Relaxed structures from a DFT study of interstitial H in amorphous In-Ga oxide (In:Ga = 1:2)

They can include metastable forms and reference structures, such as a clean host or a free molecule. Learned potentials proposed many of the starting structures, and made any amorphous part.

A periodic cell (Ga48HIn24O108, charge +1), relaxed in r2SCAN:
181
Lattice="13.0972 0 0 0 13.0972 0 0 0 13.0972" pbc="T T T"
O 10.605 9.309 0.074
O 0.348 10.887 0.139
O 0.673 6.152 0.2
Ga 10.257 11.14 0.315
O 2.939 9.026 0.418
Ga 13.063 1.926 0.549
O 8.363 10.812 0.464
O 11.178 12.746 0.632
In 4.543 0.217 0.881
Ga 2.719 3.44 0.862
O 3.441 5.445 0.914
Ga 8.399 6.028 0.992
O 5.763 11.572 0.978
O 6.66 5.727 1.154
O 6.298 1.478 1.309
O 12.879 8.352 1.311
O 3.16 1.683 1.44
Ga 11.104 4.198 1.431
O 0.681 0.544 1.496
O 11.555 2.435 1.563
O 9.036 7.742 1.652
O 9.334 4.612 1.795
In 10.04 1.009 1.896
Ga 0.042 6.57 1.985
Ga 7.057 10.835 2.059
In 1.835 9.026 2.248
In 12.705 11.967 2.163
In 10.941 8.707 2.255
O 10.919 10.799 2.282
O 6.788 9.039 2.432
O 3.287 12.273 2.362
O 12.54 4.853 2.466
Ga 2.141 0.62 2.639
O 2.423 3.945 2.703
Ga 3.043 5.699 2.713
O 1.701 6.977 2.739
Ga 6.775 2.047 2.942
O 3.618 9.43 3.228
O 8.553 1.548 3.278
Ga 8.2 8.194 3.346
O 0.706 10.4 3.27
O 8.256 11.83 3.258
O 6.756 3.794 3.429
O 11.732 7.147 3.368
O 11.044 0.036 3.526
Ga 8.431 4.598 3.471
O 4.531 6.276 3.613
Ga 3.967 11.182 3.66
O 8.357 6.359 3.829
In 5.21 8.266 3.791
O 5.782 11.156 3.778
Ga 10.027 11.407 3.861
O 0.561 12.869 3.942
O 9.618 9.321 3.994
O 5.905 0.916 4.142
Ga 13.046 4.41 4.199
O 2.697 1.269 4.272
O 0.342 2.62 4.291
Ga 2.273 3.113 4.438
Ga 6.901 12.4 4.451
O 9.604 3.858 4.603
Ga 12.417 1.067 4.664
Ga 1.138 11.355 4.832
Ga 9.191 2.073 4.934
In 5.427 4.78 4.865
O 7.032 8.081 4.888
O 4.09 3.234 4.975
O 1.623 4.856 4.975
Ga 4.337 1.403 5.074
Ga 11.248 6.792 5.112
O 2.971 11.525 5.216
O 10.96 1.999 5.452
O 11.913 5.093 5.481
O 10.622 11.345 5.658
Ga 7.977 6.591 5.758
O 4.879 9.068 5.811
O 7.159 4.971 5.977
O 9.698 7.153 6.05
O 2.079 7.92 6.045
O 11.983 8.227 6.05
Ga 10.85 3.737 6.242
In 10.03 9.32 6.217
O 7.286 12.575 6.184
O 8.024 2.032 6.308
O 12.843 0.393 6.413
O 4.53 5.899 6.407
O 0.611 10.546 6.384
Ga 6.58 9.045 6.528
O 8.089 10.104 6.542
O 4.581 0.322 6.567
In 2.499 5.867 6.587
Ga 0.519 8.722 6.556
Ga 3.515 8.757 6.939
Ga 6.479 1.013 6.973
O 2.289 2.356 7.01
Ga 3.399 12.038 7.01
Ga 11.344 12.481 6.965
O 5.769 2.728 7.065
Ga 7.575 3.636 7.338
O 9.442 4.35 7.28
O 7.205 7.478 7.363
Ga 1.074 1.133 7.556
Ga 7.471 11.444 7.733
O 10.346 0.693 7.789
O 11.909 3.244 7.823
O 3.398 10.354 7.91
O 1.916 12.625 7.916
In 3.987 2.753 8.139
O 1.429 5.177 8.234
In 5.561 6.185 8.268
O 3.585 7.508 8.314
O 10.099 9.108 8.32
O 6.203 10.111 8.252
O 11.663 5.9 8.392
O 0.61 8.708 8.474
O 11.883 11.544 8.461
O 6.655 13.084 8.534
In 0.755 10.96 8.587
Ga 12.866 4.56 8.715
Ga 9.858 5.33 8.726
O 7.242 4.977 8.752
Ga 11.476 1.723 8.853
O 4.187 4.712 8.932
O 7.889 2.564 8.976
In 8.187 8.273 9.148
O 8.736 11.68 9.111
In 8.716 0.73 9.22
O 0.17 1.372 9.197
In 11.626 7.815 9.211
Ga 4.805 10.496 9.433
O 4.112 12.266 9.566
O 9.636 6.884 9.715
O 4.836 1.823 9.769
Ga 2.574 4.871 9.752
O 6.409 7.412 9.806
In 2.229 8.079 9.783
In 10.476 10.686 9.791
Ga 5.658 0.162 10.233
O 2.411 3.1 10.17
Ga 7.758 3.929 10.196
O 10.391 1.425 10.317
O 9.604 4.408 10.369
O 13.009 3.985 10.507
O 11.91 9.412 10.515
O 1.503 11.109 10.528
O 4.085 9.189 10.634
Ga 0.803 2.193 10.823
O 1.918 6.203 10.773
O 8.667 9.502 10.841
Ga 2.747 12.435 10.809
O 5.925 11.224 10.932
O 7.481 0.389 11.015
O 11.912 6.664 11.217
Ga 5.434 7.894 11.194
Ga 3.779 2.14 11.264
O 2.239 0.976 11.386
In 7.936 11.435 11.357
Ga 10.208 5.806 11.462
O 1.311 8.573 11.614
O 10.098 11.912 11.589
O 6.93 3.698 11.815
O 4.468 6.5 11.789
Ga 10.706 0.693 11.993
O 5.052 0.804 12.034
O 12.51 1.377 11.977
Ga 12.97 5.104 12.011
In 12.388 8.483 12.312
Ga 1.894 10.219 12.286
O 8.853 6.596 12.396
O 3.24 11.552 12.433
In 7.199 1.756 12.567
O 4.014 3.418 12.564
O 6.314 8.769 12.55
In 2.581 6.927 12.722
In 4.904 10.303 12.686
H 0.127 11.655 12.685
O 11.267 4.805 12.816
In 8.471 8.676 12.806
In 5.386 4.962 12.897
O 1.049 3.302 13.034
O 9.245 1.367 13.081

A periodic cell (Ga48HIn24O108, charge +1), relaxed in HSE06:
181
Lattice="13.0972 0 0 0 13.0972 0 0 0 13.0972" pbc="T T T"
O 10.596 9.328 0.075
O 0.344 10.851 0.118
O 0.693 6.103 0.195
Ga 10.245 11.148 0.317
O 2.874 8.966 0.425
O 8.358 10.82 0.456
Ga 13.066 1.894 0.561
O 11.171 12.737 0.646
In 4.585 0.24 0.911
Ga 2.731 3.412 0.856
O 3.45 5.448 0.896
Ga 8.397 6.05 1
O 5.772 11.582 0.981
O 6.668 5.706 1.136
O 6.325 1.492 1.308
O 12.845 8.313 1.286
Ga 11.098 4.201 1.41
O 0.678 0.52 1.523
O 3.178 1.667 1.458
O 11.55 2.44 1.54
O 9.029 7.764 1.653
O 9.34 4.638 1.798
In 10.052 1.014 1.9
Ga 0.04 6.557 1.966
Ga 7.05 10.837 2.073
In 12.696 11.959 2.178
In 10.937 8.703 2.251
In 1.84 9.001 2.254
O 10.928 10.79 2.299
O 3.312 12.273 2.36
O 12.514 4.862 2.467
O 6.787 9.046 2.454
Ga 2.156 0.599 2.637
O 2.433 3.955 2.678
Ga 3.057 5.706 2.683
O 1.693 6.962 2.732
Ga 6.787 2.055 2.947
O 3.628 9.412 3.223
O 0.727 10.395 3.244
O 8.566 1.559 3.274
O 8.252 11.828 3.269
O 6.76 3.798 3.436
O 11.735 7.164 3.373
Ga 8.203 8.204 3.357
O 11.036 0.04 3.529
Ga 8.428 4.608 3.468
O 4.527 6.275 3.617
Ga 3.968 11.163 3.647
O 8.332 6.365 3.821
In 5.215 8.256 3.796
O 5.779 11.172 3.771
Ga 10.025 11.406 3.867
O 9.619 9.327 3.997
O 0.539 12.845 3.966
O 5.907 0.928 4.14
Ga 13.028 4.4 4.194
O 2.693 1.272 4.266
O 0.337 2.614 4.261
Ga 2.276 3.116 4.385
Ga 6.894 12.409 4.452
O 9.587 3.868 4.611
Ga 12.422 1.069 4.678
Ga 1.137 11.329 4.822
Ga 9.191 2.084 4.932
O 4.085 3.235 4.946
In 5.416 4.78 4.868
O 7.033 8.084 4.895
O 1.605 4.829 4.97
Ga 4.331 1.41 5.079
Ga 11.252 6.803 5.109
O 2.965 11.506 5.195
O 10.959 2.018 5.448
O 11.901 5.094 5.473
O 10.622 11.346 5.665
Ga 7.971 6.595 5.758
O 4.883 9.038 5.814
O 7.14 4.982 5.975
O 9.691 7.168 6.022
O 2.071 7.892 6.084
O 11.979 8.222 6.072
Ga 10.835 3.749 6.247
In 10.024 9.321 6.218
O 7.288 12.575 6.182
O 8.019 2.04 6.3
O 12.838 0.424 6.438
O 4.503 5.871 6.422
O 0.622 10.528 6.377
O 4.587 0.294 6.538
Ga 6.584 9.044 6.535
In 2.48 5.835 6.567
Ga 0.515 8.712 6.575
O 8.091 10.104 6.551
Ga 3.52 8.741 6.942
Ga 6.483 1.007 6.969
Ga 3.39 12.028 6.98
Ga 11.349 12.487 6.967
O 2.329 2.328 7.069
O 5.759 2.709 7.058
Ga 7.565 3.641 7.33
O 9.431 4.382 7.278
O 7.204 7.48 7.37
Ga 1.091 1.126 7.588
Ga 7.474 11.449 7.733
O 10.359 0.692 7.805
O 11.874 3.267 7.849
O 3.42 10.356 7.887
O 1.911 12.6 7.899
In 4.014 2.759 8.17
O 1.433 5.155 8.225
O 6.204 10.124 8.242
In 5.543 6.188 8.275
O 3.609 7.53 8.338
O 10.089 9.107 8.32
O 11.675 5.913 8.425
O 0.614 8.72 8.484
O 11.888 11.539 8.454
O 6.665 13.092 8.534
In 0.751 10.958 8.589
Ga 12.87 4.56 8.722
O 7.192 4.956 8.747
Ga 9.881 5.323 8.734
Ga 11.486 1.726 8.864
O 4.181 4.71 8.944
O 7.905 2.571 8.962
O 8.743 11.698 9.108
In 8.722 0.745 9.219
O 0.182 1.414 9.216
In 11.606 7.828 9.216
In 8.182 8.265 9.155
Ga 4.8 10.501 9.409
O 4.116 12.26 9.587
O 9.63 6.884 9.707
O 4.839 1.82 9.792
Ga 2.567 4.867 9.753
O 6.404 7.418 9.805
In 2.233 8.086 9.777
In 10.471 10.696 9.773
Ga 5.664 0.159 10.238
O 2.418 3.118 10.233
Ga 7.742 3.927 10.183
O 10.392 1.426 10.319
O 9.581 4.43 10.373
O 13.02 4.017 10.519
O 11.884 9.421 10.504
O 1.503 11.102 10.519
O 4.103 9.206 10.63
O 1.934 6.223 10.753
O 8.66 9.511 10.832
Ga 2.747 12.416 10.821
Ga 0.82 2.212 10.875
O 5.962 11.243 10.904
O 7.49 0.402 11.015
O 11.88 6.707 11.233
Ga 5.43 7.901 11.194
Ga 3.787 2.125 11.287
In 7.964 11.453 11.335
O 2.254 0.961 11.382
Ga 10.175 5.833 11.461
O 1.292 8.571 11.583
O 10.106 11.916 11.586
O 6.932 3.684 11.805
O 4.477 6.506 11.797
Ga 10.703 0.696 11.995
O 5.057 0.78 12.049
O 12.505 1.365 11.987
Ga 12.921 5.179 11.973
In 12.379 8.54 12.305
Ga 1.903 10.184 12.288
O 8.841 6.63 12.406
O 3.245 11.499 12.423
O 6.312 8.791 12.539
In 7.217 1.762 12.567
O 4.053 3.39 12.597
In 4.966 10.365 12.628
In 2.575 6.914 12.71
H 0.112 11.606 12.657
O 11.247 4.833 12.806
In 8.469 8.7 12.802
In 5.385 4.964 12.891
O 1.089 3.213 13.028
O 9.251 1.358 13.09

A periodic cell (Ga48HIn24O108, charge -1), relaxed in r2SCAN:
181
Lattice="13.0972 0 0 0 13.0972 0 0 0 13.0972" pbc="T T T"
O 10.638 9.425 0.069
O 0.727 6.155 0.157
O 3.112 9.031 0.35
Ga 10.298 11.235 0.335
O 8.402 10.873 0.417
Ga 13.06 1.952 0.63
O 0.721 10.622 0.692
O 11.227 12.814 0.699
In 4.563 0.152 0.77
Ga 2.786 3.519 0.818
O 3.468 5.516 0.879
O 5.723 11.497 1.009
O 6.679 5.802 1.129
Ga 8.43 6.082 1.064
O 6.3 1.413 1.257
O 12.741 8.274 1.274
O 3.312 1.757 1.381
Ga 11.108 4.224 1.446
O 11.534 2.455 1.605
O 9.039 7.834 1.636
O 0.688 0.644 1.686
O 9.349 4.639 1.798
In 9.952 1.062 1.854
Ga 0.03 6.567 1.927
Ga 7.146 10.806 1.891
In 1.71 9.185 2.092
In 12.843 11.885 2.1
In 10.943 8.8 2.303
O 6.762 9.082 2.419
O 10.899 10.93 2.364
O 3.289 12.326 2.363
Ga 2.294 0.764 2.535
O 12.6 4.842 2.452
O 1.677 7.082 2.629
O 2.479 4.022 2.66
Ga 3.035 5.824 2.666
Ga 6.678 2.089 2.885
O 8.501 2.001 3.035
O 3.444 9.462 3.231
O 8.04 11.773 3.231
O 6.641 3.861 3.348
O 11.619 7.086 3.279
Ga 8.173 8.184 3.317
O 0.608 10.354 3.44
Ga 8.428 4.464 3.49
O 4.488 6.396 3.627
Ga 3.745 11.198 3.729
O 10.21 0.24 3.789
O 8.393 6.3 3.757
In 5.152 8.434 3.758
Ga 9.877 11.483 3.911
O 9.56 9.371 3.973
O 5.843 0.88 4.054
O 5.495 11 4.129
O 0.023 12.763 4.107
Ga 13.092 4.532 4.22
O 2.613 1.297 4.253
O 0.456 2.756 4.363
Ga 2.331 3.228 4.386
Ga 6.693 12.289 4.428
O 9.669 3.76 4.588
Ga 9.374 1.825 4.753
In 5.4 4.849 4.791
O 7.027 8.043 4.82
Ga 12.673 1.239 4.937
O 4.117 3.223 4.911
O 1.687 5.003 4.931
Ga 4.297 1.394 5.028
Ga 11.21 6.811 5.039
Ga 0.878 11.338 4.979
O 2.726 11.622 5.254
O 11.118 2.035 5.463
O 11.927 5.149 5.49
Ga 7.991 6.567 5.682
O 10.65 11.358 5.692
O 11.963 8.338 5.791
O 7.181 4.942 5.867
O 4.893 8.826 5.855
O 9.693 7.158 6.024
O 8.122 1.956 6.138
O 2.056 8.065 6.075
O 7.294 12.521 6.109
Ga 10.844 3.747 6.194
In 10.053 9.332 6.18
O 4.609 0.322 6.484
O 4.485 5.676 6.481
Ga 6.605 8.997 6.476
O 8.089 10.087 6.463
O 12.988 0.455 6.618
In 2.471 6.023 6.614
Ga 0.411 8.706 6.628
O 0.513 10.549 6.605
Ga 6.563 0.986 6.873
O 5.863 2.703 6.966
Ga 3.507 8.843 6.991
Ga 3.395 12.099 6.978
Ga 11.414 12.486 6.979
O 2.417 2.334 7.066
Ga 7.646 3.587 7.19
O 9.447 4.336 7.24
O 7.221 7.433 7.308
O 10.416 0.73 7.748
Ga 7.517 11.427 7.688
Ga 1.23 1.172 7.763
O 11.969 3.238 7.788
O 3.856 10.491 7.756
In 4.126 2.889 8.081
O 2.009 12.626 8.069
O 1.462 5.117 8.213
In 5.587 6.188 8.241
O 3.534 7.509 8.296
O 10.095 9.139 8.291
O 11.562 5.815 8.438
O 0.328 8.083 8.363
O 6.43 10.002 8.378
O 6.668 13.062 8.467
O 11.904 11.667 8.567
Ga 12.864 4.577 8.705
O 7.273 4.941 8.652
Ga 9.756 5.324 8.715
Ga 11.567 1.734 8.829
In 0.735 11.072 8.838
O 7.921 2.545 8.872
H 2.041 9.819 8.959
O 4.277 4.745 9.071
In 8.146 8.367 9.089
O 8.8 11.711 9.053
In 8.788 0.745 9.162
In 11.531 7.763 9.216
O 0.247 1.454 9.322
Ga 4.927 10.542 9.441
O 4.88 1.878 9.713
Ga 2.596 4.936 9.75
O 9.547 6.901 9.691
In 2.027 8.117 9.701
O 4.14 12.285 9.661
O 6.466 7.352 9.79
In 10.502 10.692 9.798
Ga 7.718 3.892 10.111
Ga 5.697 0.208 10.187
O 2.432 3.193 10.242
O 10.455 1.445 10.277
O 9.551 4.407 10.367
O 12.001 9.451 10.445
O 13.015 4.055 10.524
O 4.203 9.25 10.63
O 1.895 6.277 10.748
O 8.747 9.555 10.809
O 1.333 11.429 10.843
O 7.534 0.446 10.94
Ga 2.794 12.531 10.908
Ga 0.861 2.303 10.968
O 5.999 11.276 10.956
Ga 5.471 7.913 11.136
Ga 3.849 2.235 11.223
O 11.841 6.732 11.235
In 7.991 11.493 11.319
O 2.336 1.089 11.471
Ga 10.17 5.785 11.467
O 1.33 8.697 11.646
O 10.145 11.971 11.598
O 6.926 3.707 11.749
O 4.491 6.531 11.736
Ga 10.757 0.743 11.968
O 5.13 0.872 11.977
O 12.522 1.451 12.044
Ga 12.94 5.234 11.954
In 12.407 8.575 12.297
O 8.885 6.614 12.439
Ga 1.875 10.379 12.383
In 7.2 1.778 12.53
O 4.093 3.487 12.545
O 6.41 8.766 12.489
O 3.347 11.651 12.507
In 2.623 7.021 12.676
In 8.54 8.694 12.745
In 4.894 10.22 12.671
O 11.282 4.826 12.819
In 5.435 5.04 12.857
O 9.261 1.38 13.005
O 1.113 3.247 13.044

A periodic cell (Ga48HIn24O108, charge -1), relaxed in HSE06:
181
Lattice="13.0972 0 0 0 13.0972 0 0 0 13.0972" pbc="T T T"
O 0.729 6.145 0.146
O 10.628 9.428 0.078
O 3.098 9.009 0.327
Ga 10.289 11.233 0.334
O 8.397 10.872 0.418
Ga 13.064 1.93 0.636
O 0.732 10.61 0.691
O 11.218 12.803 0.709
In 4.587 0.154 0.783
Ga 2.792 3.508 0.817
O 3.462 5.517 0.856
O 5.725 11.489 0.995
O 6.694 5.757 1.107
Ga 8.431 6.091 1.07
O 6.313 1.418 1.257
O 12.719 8.262 1.257
O 3.315 1.746 1.372
Ga 11.114 4.226 1.445
O 11.538 2.458 1.598
O 9.025 7.842 1.64
O 0.688 0.627 1.701
O 9.366 4.662 1.813
In 9.964 1.067 1.858
Ga 0.036 6.572 1.918
Ga 7.137 10.803 1.899
In 1.729 9.185 2.077
In 12.851 11.869 2.1
In 10.931 8.796 2.295
O 6.756 9.085 2.437
O 10.916 10.92 2.378
O 3.312 12.336 2.36
Ga 2.305 0.759 2.529
O 12.591 4.86 2.461
Ga 3.049 5.838 2.636
O 1.685 7.089 2.608
O 2.504 4.035 2.654
Ga 6.694 2.096 2.883
O 8.515 2.011 3.026
O 3.463 9.461 3.21
O 8.039 11.767 3.234
O 11.63 7.111 3.285
Ga 8.169 8.191 3.328
O 6.644 3.86 3.362
O 0.65 10.37 3.418
Ga 8.425 4.473 3.49
O 4.498 6.398 3.605
Ga 3.752 11.195 3.715
O 10.191 0.24 3.785
O 8.365 6.304 3.755
In 5.151 8.43 3.769
Ga 9.882 11.481 3.909
O 9.558 9.373 3.971
O 5.859 0.898 4.059
O 5.5 11.024 4.107
O 0.012 12.759 4.122
O 2.64 1.321 4.233
Ga 13.089 4.527 4.226
O 0.464 2.754 4.36
Ga 2.34 3.241 4.368
Ga 6.697 12.3 4.428
O 9.645 3.763 4.604
Ga 9.371 1.83 4.75
In 5.396 4.864 4.789
O 7.02 8.046 4.829
Ga 12.676 1.243 4.947
O 4.114 3.244 4.934
O 1.677 4.995 4.939
Ga 4.313 1.416 5.032
Ga 11.214 6.824 5.037
Ga 0.891 11.338 4.967
O 2.734 11.627 5.235
O 11.119 2.051 5.451
O 11.91 5.149 5.477
Ga 7.982 6.571 5.684
O 10.644 11.354 5.697
O 11.954 8.34 5.812
O 7.163 4.951 5.875
O 4.892 8.856 5.855
O 9.685 7.17 5.997
O 8.124 1.954 6.138
O 2.048 8.048 6.11
O 7.284 12.514 6.115
Ga 10.826 3.755 6.193
In 10.042 9.331 6.182
O 4.609 0.322 6.473
O 4.489 5.754 6.452
Ga 6.605 8.999 6.482
O 8.088 10.085 6.477
O 12.977 0.472 6.634
In 2.474 6.01 6.613
Ga 0.406 8.709 6.637
O 0.528 10.546 6.587
Ga 6.576 0.98 6.879
O 5.864 2.685 6.976
Ga 3.513 8.834 7.001
Ga 3.402 12.094 6.955
Ga 11.42 12.472 6.984
O 2.43 2.329 7.113
Ga 7.639 3.588 7.189
O 9.435 4.357 7.243
O 7.22 7.438 7.313
Ga 7.518 11.427 7.696
O 10.427 0.709 7.765
Ga 1.234 1.167 7.774
O 11.939 3.249 7.806
O 3.849 10.493 7.754
O 2.013 12.62 8.043
In 4.144 2.856 8.101
O 1.448 5.123 8.207
In 5.579 6.185 8.236
O 3.529 7.524 8.318
O 10.077 9.134 8.293
O 0.295 8.1 8.373
O 6.425 10.013 8.376
O 11.564 5.82 8.461
O 6.68 13.065 8.474
O 11.918 11.628 8.557
Ga 12.859 4.574 8.71
O 7.225 4.912 8.654
Ga 9.773 5.315 8.725
Ga 11.569 1.73 8.831
In 0.76 11.082 8.819
O 7.947 2.542 8.866
H 2.038 9.806 8.927
O 4.243 4.741 9.009
In 8.141 8.358 9.094
O 8.804 11.717 9.059
In 8.794 0.744 9.174
In 11.508 7.768 9.221
O 0.249 1.47 9.324
Ga 4.927 10.548 9.437
O 4.887 1.873 9.738
Ga 2.586 4.927 9.734
O 9.537 6.895 9.684
In 1.99 8.107 9.683
O 4.141 12.284 9.673
O 6.453 7.358 9.775
In 10.496 10.691 9.791
Ga 7.71 3.88 10.104
Ga 5.703 0.195 10.203
O 10.46 1.434 10.28
O 2.438 3.205 10.281
O 9.533 4.418 10.373
O 13.028 4.064 10.531
O 11.945 9.429 10.467
O 4.228 9.269 10.642
O 1.92 6.284 10.73
O 8.731 9.556 10.808
O 1.346 11.414 10.825
O 6.012 11.295 10.949
Ga 2.801 12.519 10.923
O 7.541 0.445 10.95
Ga 0.868 2.305 10.983
Ga 5.474 7.916 11.132
Ga 3.852 2.224 11.242
O 11.824 6.73 11.242
In 7.997 11.493 11.315
O 2.34 1.081 11.458
Ga 10.156 5.789 11.472
O 1.307 8.691 11.626
O 10.142 11.966 11.6
O 6.926 3.684 11.74
O 4.508 6.531 11.743
Ga 10.754 0.739 11.972
O 5.131 0.859 11.991
Ga 12.916 5.245 11.952
O 12.521 1.442 12.051
In 12.393 8.571 12.297
Ga 1.871 10.359 12.371
In 7.21 1.774 12.534
O 8.894 6.633 12.451
O 6.411 8.773 12.484
O 3.34 11.627 12.506
O 4.112 3.474 12.563
In 2.623 7.012 12.653
In 8.536 8.704 12.745
In 4.899 10.226 12.652
O 11.271 4.826 12.819
In 5.434 5.035 12.849
O 9.265 1.372 13.016
O 1.123 3.213 13.059

A periodic cell (Ga48HIn24O108, charge +1), relaxed in r2SCAN:
181
Lattice="13.0972 0 0 0 13.0972 0 0 0 13.0972" pbc="T T T"
O 10.587 9.34 0.034
O 0.732 6.137 0.184
O 3.108 9.002 0.334
Ga 10.242 11.152 0.306
H 1.333 0.244 0.419
Ga 12.99 2.057 0.478
O 8.349 10.84 0.452
O 0.72 10.595 0.625
O 11.224 12.735 0.63
In 4.542 0.225 0.882
Ga 2.733 3.476 0.881
O 3.478 5.46 0.89
Ga 8.403 6.044 0.982
O 5.745 11.576 0.974
O 6.67 5.723 1.139
O 0.79 0.502 1.19
O 6.296 1.484 1.31
O 12.723 8.238 1.28
Ga 11.108 4.227 1.429
O 3.116 1.688 1.476
O 11.576 2.442 1.599
O 9.006 7.765 1.645
O 9.345 4.633 1.792
In 10.051 0.983 1.891
Ga 0.068 6.566 1.967
Ga 7.061 10.857 2.033
In 12.763 11.803 2.028
In 1.749 9.201 2.084
In 10.905 8.677 2.283
O 10.882 10.788 2.264
O 6.759 9.072 2.422
O 3.274 12.291 2.358
O 12.546 4.868 2.459
O 1.727 7.093 2.628
Ga 2.165 0.623 2.724
O 2.435 4.02 2.698
Ga 3.045 5.792 2.665
Ga 6.777 2.061 2.943
O 3.531 9.482 3.185
O 8.562 1.565 3.259
Ga 8.155 8.208 3.34
O 8.238 11.844 3.254
O 6.758 3.813 3.413
O 11.728 7.146 3.431
O 0.575 10.336 3.412
O 11.038 0.044 3.533
Ga 8.433 4.614 3.468
O 4.525 6.341 3.587
Ga 3.93 11.199 3.676
O 0.601 12.935 3.703
O 8.349 6.375 3.825
In 5.15 8.346 3.76
O 5.743 11.167 3.796
Ga 10.02 11.406 3.848
O 9.582 9.328 3.996
O 5.898 0.94 4.148
O 0.341 2.631 4.217
Ga 13.029 4.427 4.202
O 2.705 1.319 4.332
Ga 2.289 3.171 4.418
Ga 6.876 12.407 4.45
Ga 12.394 1.089 4.578
O 9.605 3.862 4.594
In 5.425 4.85 4.822
Ga 1.075 11.417 4.824
Ga 9.195 2.074 4.922
O 6.98 8.082 4.867
O 4.102 3.295 4.953
O 1.597 4.876 4.983
Ga 4.359 1.471 5.121
Ga 11.246 6.802 5.158
O 2.907 11.597 5.202
O 10.97 2.008 5.44
O 11.909 5.091 5.5
O 10.616 11.343 5.642
Ga 7.956 6.61 5.749
O 4.845 9.123 5.794
O 7.147 4.981 5.96
O 2.063 7.949 6.04
O 9.677 7.16 6.069
O 11.963 8.222 6.14
Ga 10.837 3.741 6.238
In 10.011 9.328 6.21
O 7.289 12.582 6.179
O 12.894 0.332 6.278
O 8.018 2.04 6.292
O 4.525 5.941 6.385
O 0.58 10.602 6.396
Ga 0.512 8.776 6.538
Ga 6.551 9.058 6.504
O 8.067 10.107 6.525
O 4.579 0.322 6.569
In 2.494 5.902 6.584
Ga 3.499 8.776 6.937
Ga 11.363 12.482 6.929
Ga 6.479 1.01 6.975
O 2.291 2.366 7.001
O 5.746 2.713 7.042
Ga 3.377 12.054 7.003
Ga 7.562 3.644 7.315
O 9.43 4.355 7.273
O 7.182 7.494 7.344
Ga 1.07 1.131 7.499
Ga 7.462 11.444 7.724
O 10.366 0.699 7.753
O 11.902 3.25 7.812
O 3.382 10.376 7.904
O 1.903 12.642 7.926
In 3.979 2.758 8.15
O 1.428 5.177 8.219
O 6.19 10.121 8.243
In 5.551 6.202 8.255
O 3.564 7.518 8.305
O 10.084 9.134 8.313
O 11.657 5.91 8.378
O 0.621 8.744 8.469
O 11.878 11.581 8.458
O 6.647 13.085 8.536
In 0.743 10.977 8.612
Ga 12.861 4.573 8.691
O 7.221 4.973 8.734
Ga 9.851 5.348 8.709
Ga 11.468 1.731 8.836
O 4.176 4.724 8.907
O 7.882 2.564 8.953
In 8.184 8.289 9.126
O 8.734 11.693 9.093
In 8.713 0.731 9.196
O 0.169 1.379 9.15
In 11.625 7.837 9.172
Ga 4.801 10.515 9.431
O 4.097 12.286 9.562
Ga 2.57 4.894 9.738
O 9.636 6.9 9.698
O 4.829 1.83 9.778
O 6.42 7.416 9.789
In 2.227 8.12 9.796
In 10.471 10.703 9.787
Ga 5.652 0.164 10.241
O 2.424 3.112 10.168
Ga 7.754 3.928 10.175
O 10.382 1.422 10.293
O 9.6 4.415 10.35
O 13.025 4.001 10.484
O 11.909 9.421 10.495
O 4.093 9.191 10.604
O 1.485 11.135 10.56
Ga 0.805 2.211 10.765
O 1.913 6.226 10.761
O 8.665 9.525 10.817
Ga 2.744 12.45 10.811
O 5.902 11.242 10.937
O 7.481 0.401 11.011
O 11.918 6.666 11.199
Ga 5.442 7.902 11.175
Ga 3.777 2.149 11.276
O 2.209 0.988 11.424
Ga 10.224 5.799 11.448
In 7.912 11.44 11.354
O 1.31 8.608 11.638
O 10.083 11.935 11.585
O 4.488 6.481 11.734
O 6.939 3.694 11.801
O 12.483 1.443 11.934
Ga 10.704 0.682 11.966
O 5.047 0.82 12.04
Ga 13 5.153 11.975
In 12.378 8.492 12.3
Ga 1.877 10.273 12.324
O 8.888 6.603 12.393
O 3.249 11.61 12.441
O 6.338 8.777 12.519
In 7.205 1.759 12.568
O 4.028 3.402 12.593
In 2.622 6.956 12.709
In 4.865 10.264 12.719
O 11.301 4.783 12.799
In 8.483 8.686 12.776
In 5.399 4.968 12.874
O 1.074 3.339 13.039
O 9.268 1.361 13.081
